Relaxed structures from a DFT study of an uncharged 180° domain wall in a CuInP2S6-type monolayer of CuInP2S6; at +2% biaxial strain, started between two rows of mobile ions

They can include metastable forms, forms that only their symmetry keeps from distorting, and reference structures, such as a clean host or a free molecule. Many lattices were held, and may come from another functional.

A free-standing sheet (2 Cu, 2 In, 4 P and 12 S atoms), relaxed in r2SCAN+rVV10:
20
Lattice="5.3766 -3.1042 0 10.7532 6.2083 0 0 0 18" pbc="T T F"
S 14.419 2.191 7.202
S 12.395 5.171 7.208
S 5.491 -1.09 7.258
S 9.001 -0.901 7.411
S 10.765 1.91 7.401
S 7.067 2.055 7.438
Cu 3.576 -0.004 7.579
P 5.335 -3.081 7.805
P 5.422 3.08 7.969
In 12.59 3.066 8.893
In 7.113 0.02 9.107
P 5.333 -3.077 10.031
P 5.418 3.079 10.195
Cu 8.962 3.094 10.421
S 7.025 -2.139 10.599
S 14.376 4.043 10.562
S 10.849 4.24 10.589
S 12.44 1.106 10.742
S 9.034 0.903 10.792
S 5.441 1.166 10.798

A free-standing sheet (2 Cu, 2 In, 4 P and 12 S atoms), relaxed in r2SCAN+rVV10:
20
Lattice="5.3766 -3.1042 0 10.7532 6.2083 0 0 0 18" pbc="T T F"
S 5.335 -1.15 7.334
S 1.713 -0.941 7.334
S 10.712 1.954 7.334
S 3.705 2.092 7.334
S 7.089 2.163 7.334
S 9.081 5.196 7.334
P 0 0 7.853
P 5.377 3.104 7.853
In 7.169 0 8.774
In 12.545 3.104 8.774
P 0 0 10.075
P 5.377 3.104 10.075
Cu 3.584 0 10.355
Cu 8.961 3.104 10.355
S 7.03 -2.018 10.666
S 8.986 0.889 10.666
S 5.49 1.129 10.666
S 12.407 1.086 10.666
S 14.363 3.993 10.666
S 10.867 4.233 10.666

A free-standing sheet (4 Cu, 4 In, 8 P and 24 S atoms), relaxed in r2SCAN+rVV10:
40
Lattice="5.3766 -3.1042 0 21.5063 12.4167 0 0 0 18" pbc="T T F"
S 19.812 5.334 7.153
S 17.786 8.311 7.194
S 5.47 -1.122 7.299
S 16.155 5.035 7.348
S 21.638 8.259 7.289
S 25.098 8.459 7.29
S 23.135 11.336 7.305
S 10.732 1.882 7.384
S 7.04 2.02 7.445
S 9.104 5.185 7.358
S 12.491 5.232 7.371
S 8.98 -0.932 7.46
Cu 19.717 9.353 7.553
Cu 3.562 -0.032 7.66
P 21.474 6.256 7.793
P 5.359 -3.092 7.892
P 10.781 6.187 7.884
P 5.407 3.061 7.982
In 12.564 3.08 8.818
In 17.969 6.169 8.846
In 7.111 0.021 9.154
In 23.268 9.317 9.182
P 21.454 6.213 10.018
P 10.773 6.199 10.108
P 26.851 9.326 10.116
P 5.434 3.1 10.207
Cu 14.321 6.173 10.34
Cu 8.995 3.127 10.447
S 16.209 7.311 10.54
S 3.662 -2.087 10.629
S 19.736 7.107 10.555
S 17.77 10.235 10.616
S 21.444 10.477 10.641
S 7.036 -2.117 10.652
S 12.464 1.139 10.711
S 14.38 3.974 10.695
S 10.906 4.236 10.71
S 17.8 4.176 10.701
S 9.058 0.934 10.806
S 5.467 1.2 10.847

A free-standing sheet (4 Cu, 4 In, 8 P and 24 S atoms), relaxed in r2SCAN+rVV10:
40
Lattice="5.3766 -3.1042 0 21.5063 12.4167 0 0 0 18" pbc="T T F"
S 5.335 -1.15 7.334
S 1.713 -0.941 7.334
S 10.712 1.954 7.334
S 3.705 2.092 7.334
S 7.089 2.163 7.334
S 16.089 5.058 7.334
S 9.081 5.196 7.334
S 12.466 5.267 7.334
S 21.465 8.162 7.334
S 14.458 8.3 7.334
S 17.843 8.371 7.334
S 19.835 11.404 7.334
P 0 0 7.853
P 5.377 3.104 7.853
P 10.753 6.208 7.853
P 16.13 9.313 7.853
In 7.169 0 8.774
In 12.545 3.104 8.774
In 17.922 6.208 8.774
In 23.299 9.313 8.774
P 0 0 10.075
P 5.377 3.104 10.075
P 10.753 6.208 10.075
P 16.13 9.313 10.075
Cu 3.584 0 10.355
Cu 8.961 3.104 10.355
Cu 14.338 6.208 10.355
Cu 19.714 9.313 10.355
S 7.03 -2.018 10.666
S 8.986 0.889 10.666
S 5.49 1.129 10.666
S 12.407 1.086 10.666
S 14.363 3.993 10.666
S 10.867 4.233 10.666
S 17.783 4.19 10.666
S 19.739 7.098 10.666
S 16.243 7.338 10.666
S 23.16 7.294 10.666
S 25.116 10.202 10.666
S 21.62 10.442 10.666

A free-standing sheet (2 Cu, 2 In, 4 P and 12 S atoms), relaxed in PBEsol:
20
Lattice="5.3428 -3.0847 0 10.6856 6.1693 0 0 0 18" pbc="T T F"
S 14.317 2.17 7.184
S 12.33 5.127 7.19
S 5.467 -1.059 7.252
S 8.924 -0.9 7.409
S 10.678 1.912 7.402
S 7.041 2.037 7.444
Cu 3.554 -0.006 7.571
P 5.303 -3.058 7.798
P 5.385 3.057 7.972
In 12.514 3.044 8.879
In 7.065 0.02 9.121
P 15.983 3.107 10.028
P 5.386 3.063 10.202
Cu 8.903 3.074 10.429
S 1.66 0.95 10.598
S 14.272 4.031 10.556
S 10.787 4.194 10.591
S 12.377 1.12 10.748
S 8.961 0.902 10.81
S 5.407 1.145 10.816

A free-standing sheet (2 Cu, 2 In, 4 P and 12 S atoms), relaxed in PBEsol:
20
Lattice="5.3428 -3.0847 0 10.6856 6.1693 0 0 0 18" pbc="T T F"
S 5.275 -1.124 7.333
S 1.732 -0.921 7.333
S 3.679 2.045 7.333
S 10.617 1.961 7.333
S 7.075 2.163 7.333
S 9.022 5.13 7.333
P 0 0 7.848
P 5.343 3.085 7.848
In 7.124 0 8.762
In 12.466 3.085 8.762
P 0 0 10.074
P 5.343 3.085 10.074
Cu 3.562 0 10.36
Cu 8.905 3.085 10.36
S 7 -1.989 10.667
S 8.908 0.887 10.667
S 5.464 1.102 10.667
S 12.342 1.096 10.667
S 14.251 3.971 10.667
S 10.806 4.187 10.667

A free-standing sheet (4 Cu, 4 In, 8 P and 24 S atoms), relaxed in PBEsol:
40
Lattice="5.3428 -3.0847 0 21.3711 12.3386 0 0 0 18" pbc="T T F"
S 19.674 5.299 7.123
S 17.686 8.252 7.166
S 5.448 -1.09 7.3
S 16.032 5.01 7.338
S 21.51 8.236 7.275
S 24.917 8.413 7.28
S 23 11.247 7.301
S 10.639 1.885 7.399
S 9.048 5.111 7.363
S 12.447 5.208 7.376
S 8.903 -0.933 7.469
S 7.013 2 7.459
Cu 19.592 9.304 7.526
Cu 3.538 -0.038 7.655
P 21.339 6.224 7.774
P 5.324 -3.07 7.891
P 10.716 6.14 7.882
P 5.37 3.037 7.997
In 12.49 3.056 8.809
In 17.858 6.127 8.823
In 7.063 0.021 9.177
In 23.116 9.26 9.191
P 21.317 6.169 10.003
P 10.708 6.161 10.109
P 26.674 9.266 10.118
P 5.406 3.084 10.226
Cu 14.227 6.13 10.345
Cu 8.947 3.111 10.474
S 19.597 7.073 10.541
S 16.112 7.244 10.531
S 3.629 -2.04 10.624
S 17.684 10.156 10.601
S 21.274 10.391 10.637
S 7.008 -2.118 10.662
S 12.405 1.154 10.725
S 14.268 3.949 10.699
S 10.856 4.193 10.72
S 17.703 4.173 10.7
S 8.989 0.934 10.834
S 5.438 1.179 10.877

A free-standing sheet (4 Cu, 4 In, 8 P and 24 S atoms), relaxed in PBEsol:
40
Lattice="5.3428 -3.0847 0 21.3711 12.3386 0 0 0 18" pbc="T T F"
S 5.275 -1.124 7.333
S 1.732 -0.921 7.333
S 3.679 2.045 7.333
S 10.617 1.961 7.333
S 7.075 2.163 7.333
S 15.96 5.045 7.333
S 9.022 5.13 7.333
S 12.418 5.248 7.333
S 21.303 8.13 7.333
S 14.365 8.215 7.333
S 17.76 8.333 7.333
S 19.707 11.299 7.333
P 0 0 7.848
P 5.343 3.085 7.848
P 10.686 6.169 7.848
P 16.028 9.254 7.848
In 7.124 0 8.762
In 12.466 3.085 8.762
In 17.809 6.169 8.762
In 23.152 9.254 8.762
P 0 0 10.074
P 5.343 3.085 10.074
P 10.686 6.169 10.074
P 16.028 9.254 10.074
Cu 3.562 0 10.36
Cu 8.905 3.085 10.36
Cu 14.247 6.169 10.36
Cu 19.59 9.254 10.36
S 7 -1.989 10.667
S 8.908 0.887 10.667
S 5.464 1.102 10.667
S 12.342 1.096 10.667
S 14.251 3.971 10.667
S 10.806 4.187 10.667
S 17.685 4.181 10.667
S 19.594 7.056 10.667
S 16.149 7.271 10.667
S 23.028 7.265 10.667
S 24.936 10.141 10.667
S 21.492 10.356 10.667

A free-standing sheet (2 Cu, 2 In, 4 P and 12 S atoms), relaxed in LDA:
20
Lattice="5.2873 -3.0526 0 10.5746 6.1052 0 0 0 18" pbc="T T F"
S 14.161 2.106 7.223
S 12.213 5.057 7.203
S 5.411 -1.05 7.255
S 8.826 -0.892 7.404
S 10.536 1.925 7.433
S 6.996 2.044 7.461
Cu 3.52 -0.007 7.573
P 15.824 3.066 7.809
P 5.327 3.038 7.973
In 12.383 3.014 8.893
In 6.993 0.021 9.107
P 5.255 -3.025 10.027
P 5.318 3.026 10.191
Cu 8.808 3.045 10.427
S 14.134 4.028 10.538
S 1.686 0.929 10.567
S 10.676 4.145 10.596
S 12.247 1.109 10.745
S 8.848 0.895 10.797
S 5.318 1.106 10.777

A free-standing sheet (2 Cu, 2 In, 4 P and 12 S atoms), relaxed in LDA:
20
Lattice="5.2873 -3.0526 0 10.5746 6.1052 0 0 0 18" pbc="T T F"
S 5.183 -1.096 7.352
S 1.746 -0.888 7.352
S 3.645 1.984 7.352
S 10.47 1.956 7.352
S 7.034 2.165 7.352
S 8.932 5.037 7.352
P 0 0 7.852
P 5.287 3.053 7.852
In 7.05 0 8.747
In 12.337 3.053 8.747
P 0 0 10.066
P 5.287 3.053 10.066
Cu 3.525 0 10.356
Cu 8.812 3.053 10.356
S 6.935 -1.954 10.648
S 8.799 0.878 10.648
S 5.415 1.076 10.648
S 12.222 1.098 10.648
S 14.087 3.93 10.648
S 10.702 4.129 10.648

A free-standing sheet (4 Cu, 4 In, 8 P and 24 S atoms), relaxed in LDA:
40
Lattice="5.2873 -3.0526 0 21.1491 12.2104 0 0 0 18" pbc="T T F"
S 19.456 5.191 7.169
S 17.509 8.145 7.178
S 5.403 -1.062 7.284
S 21.282 8.143 7.27
S 24.645 8.326 7.261
S 22.772 11.117 7.284
S 10.497 1.905 7.442
S 8.962 5.006 7.425
S 15.824 4.969 7.387
S 12.357 5.184 7.436
S 8.81 -0.919 7.458
S 6.973 2.014 7.475
Cu 19.387 9.208 7.516
Cu 3.505 -0.035 7.634
P 21.112 6.143 7.783
P 5.271 -3.037 7.863
P 10.605 6.074 7.922
P 5.317 3.021 8
In 12.363 3.025 8.827
In 17.667 6.066 8.84
In 6.995 0.018 9.16
In 22.875 9.167 9.173
P 21.107 6.116 10
P 10.596 6.099 10.137
P 26.394 9.168 10.078
P 5.339 3.04 10.217
Cu 14.079 6.071 10.366
Cu 8.855 3.078 10.484
S 19.406 7.046 10.525
S 15.949 7.17 10.542
S 3.598 -1.969 10.564
S 1.678 0.926 10.613
S 17.551 10.043 10.558
S 21.003 10.264 10.575
S 12.273 1.134 10.73
S 14.104 3.912 10.716
S 10.75 4.138 10.739
S 17.528 4.148 10.716
S 8.874 0.92 10.822
S 5.342 1.129 10.831

A free-standing sheet (4 Cu, 4 In, 8 P and 24 S atoms), relaxed in LDA:
40
Lattice="5.2873 -3.0526 0 21.1491 12.2104 0 0 0 18" pbc="T T F"
S 5.183 -1.096 7.352
S 1.746 -0.888 7.352
S 3.645 1.984 7.352
S 10.47 1.956 7.352
S 7.034 2.165 7.352
S 8.932 5.037 7.352
S 15.758 5.009 7.352
S 12.321 5.217 7.352
S 14.22 8.089 7.352
S 21.045 8.062 7.352
S 17.608 8.27 7.352
S 19.507 11.142 7.352
P 0 0 7.852
P 5.287 3.053 7.852
P 10.575 6.105 7.852
P 15.862 9.158 7.852
In 7.05 0 8.747
In 12.337 3.053 8.747
In 17.624 6.105 8.747
In 22.912 9.158 8.747
P 0 0 10.066
P 5.287 3.053 10.066
P 10.575 6.105 10.066
P 15.862 9.158 10.066
Cu 3.525 0 10.356
Cu 8.812 3.053 10.356
Cu 14.099 6.105 10.356
Cu 19.387 9.158 10.356
S 6.935 -1.954 10.648
S 8.799 0.878 10.648
S 5.415 1.076 10.648
S 12.222 1.098 10.648
S 14.087 3.93 10.648
S 10.702 4.129 10.648
S 17.509 4.151 10.648
S 19.374 6.983 10.648
S 15.989 7.182 10.648
S 22.797 7.204 10.648
S 24.661 10.036 10.648
S 21.277 10.234 10.648
